Relaxed crystal structures

Na2MgC4 (P42/nnm), relaxed in r2SCAN:
{"group": "P4_2/nnm", "origin": 1, "cell": {"a": 6.358, "c": 6.603}, "sites": [["Mg", "2a", 0, 0, 0], ["Na", "4c", 0, 0.5, 0], ["C", "8m", 0.1967, 0.1967, 0.1901]]}

Na2C2 (I41/amd), relaxed in r2SCAN:
{"group": "I4_1/amd", "origin": 1, "cell": {"a": 4.887, "c": 16.724}, "sites": [["Na", "8e", 0, 0, 0.1884], ["C", "8e", 0, 0, 0.0375]]}

Na2MgC4 (I-42d), relaxed in r2SCAN:
{"group": "I-42d", "cell": {"a": 6.47, "c": 13.791}, "sites": [["Mg", "4a", 0, 0, 0], ["Na", "8c", 0, 0, 0.2513], ["C", "16e", 0.1973, 0.1827, 0.0928]]}

Na2MgC4 (P42/nmc), relaxed in r2SCAN:
{"group": "P4_2/nmc", "origin": 1, "cell": {"a": 4.908, "c": 10.132}, "sites": [["Mg", "2a", 0, 0, 0], ["Na", "4c", 0, 0, 0.3122], ["C", "8g", 0, 0.3732, 0.1161]]}

Na2MgC4 (P42/nmc), relaxed in PBEsol:
{"group": "P4_2/nmc", "origin": 2, "cell": {"a": 4.906, "c": 10.092}, "sites": [["Na", "4c", 0.75, 0.25, 0.0622], ["Mg", "2a", 0.75, 0.25, 0.75], ["C", "8g", 0.25, 0.1225, 0.1336]]}

Na2BeC4 (P42/nmc), relaxed in PBEsol:
{"group": "P4_2/nmc", "origin": 1, "cell": {"a": 4.548, "c": 9.207}, "sites": [["Be", "2a", 0, 0, 0], ["Na", "4c", 0, 0, 0.3146], ["C", "8g", 0, 0.3623, 0.0862]]}

Na2BeC4 (I-42d), relaxed in PBEsol:
{"group": "I-42d", "cell": {"a": 6.057, "c": 12.831}, "sites": [["Be", "4a", 0, 0, 0], ["Na", "8c", 0, 0, 0.2653], ["C", "16e", 0.1481, 0.1788, 0.0898]]}
